Relaxed surfaces of ReSb5S4O28 (P-1)

Miller indices refer to the conventional cell with roughly a = 8.5 Å, b = 4.9 Å, c = 11.8 Å, alpha = 90.0°, beta = 104.0°, gamma = 90.0°. A slab's termination, or an adsorbate's site, needn't be the most stable one. Unless it was free, the lattice is the bulk crystal's, which may come from another functional.

A (001) slab (28 O, 1 Re, 4 S and 5 Sb atoms), relaxed in r2SCAN:
38
Lattice="4.8994 0 0 -0.0102 8.4877 0 0 0 25.38" pbc="T T F"
O 0 2.761 7.258
O 2.464 7.152 7.342
S -0.001 2.804 8.665
S 2.458 7.092 8.75
O 0.852 1.68 9.244
O 3.495 2.612 9.221
O 0.523 4.123 9.183
O 3.349 5.986 9.268
O 1.053 6.879 9.281
O 2.988 8.39 9.356
Sb 2.432 1.465 10.526
Sb 0.023 5.601 10.56
O 1.682 2.869 11.52
O 4.008 4.262 11.514
O 1.646 5.596 11.529
O 1.497 0.134 11.602
O 4.031 1.229 11.6
O 4.265 7.125 11.607
Re 0 0 12.69
Sb 2.445 4.244 12.69
O 0.625 1.363 13.773
O 0.858 7.258 13.78
O 3.393 8.353 13.778
O 3.243 2.892 13.851
O 0.882 4.226 13.866
O 3.207 5.619 13.86
Sb 4.866 2.887 14.82
Sb 2.457 7.022 14.854
O 1.901 0.098 16.024
O 3.836 1.609 16.099
O 1.54 2.502 16.112
O 4.038 6.808 16.136
O 4.367 4.365 16.197
O 1.394 5.876 16.159
S 2.432 1.396 16.63
S 4.891 5.684 16.715
O 2.425 1.336 18.038
O 4.889 5.726 18.122

A (001) slab (56 O, 2 Re, 8 S and 10 Sb atoms), relaxed in r2SCAN with the first 40 atoms held:
76
Lattice="4.8994 0 0 -0.0102 8.4877 0 0 0 36.8075" pbc="T T F"
Re 0 0 12.69
Sb 2.445 4.244 12.69
O 0.628 1.364 13.768
O 3.243 2.889 13.847
O 0.86 7.263 13.783
O 3.395 8.354 13.783
O 0.881 4.227 13.862
O 3.205 5.62 13.863
Sb 4.866 2.886 14.814
Sb 2.458 7.023 14.86
O 1.913 0.097 16.044
O 3.839 1.612 16.093
O 1.541 2.501 16.101
O 4.03 6.796 16.148
O 4.367 4.358 16.186
O 1.389 5.878 16.162
S 2.437 1.406 16.627
S 4.888 5.672 16.712
O 2.433 1.371 18.036
O 4.888 5.693 18.12
O 4.875 8.458 18.688
O 2.441 4.292 18.771
S 4.874 8.479 20.096
S 2.437 4.258 20.181
O 0.506 1.306 20.622
O 3.474 8.273 20.646
O 3.332 3.163 20.706
O 1.035 4.051 20.714
O 0.833 7.355 20.659
O 2.961 5.567 20.764
Sb 2.405 7.128 21.948
Sb 0.007 2.777 21.993
O 1.668 0.044 22.944
O 3.992 1.437 22.945
O 1.631 2.774 22.961
O 4.246 4.299 23.04
O 1.469 5.797 23.025
O 4.003 6.889 23.025
Sb 2.429 1.42 24.118
Re 4.873 5.664 24.118
O 0 2.761 7.258
O 2.464 7.152 7.342
S -0.001 2.804 8.665
S 2.458 7.092 8.75
O 0.852 1.68 9.244
O 3.495 2.612 9.221
O 0.523 4.123 9.183
O 3.349 5.986 9.268
O 1.053 6.879 9.281
O 2.988 8.39 9.356
Sb 2.432 1.465 10.526
Sb 0.023 5.601 10.56
O 1.682 2.869 11.52
O 4.008 4.262 11.514
O 1.646 5.596 11.529
O 1.497 0.134 11.602
O 4.031 1.229 11.6
O 4.265 7.125 11.607
O 0.843 4.434 25.207
O 3.377 5.529 25.206
O 0.599 7.026 25.2
O 3.227 0.067 25.278
O 0.866 1.402 25.293
O 3.192 2.795 25.287
Sb 4.85 0.063 26.248
Sb 2.441 4.198 26.282
O 1.875 5.761 27.452
O 3.81 7.272 27.526
O 1.514 8.165 27.54
O 4.351 1.541 27.625
O 1.378 3.051 27.587
O 4.022 3.984 27.563
S 4.875 2.86 28.142
S 2.406 7.059 28.058
O 4.873 2.902 29.549
O 2.399 6.999 29.465
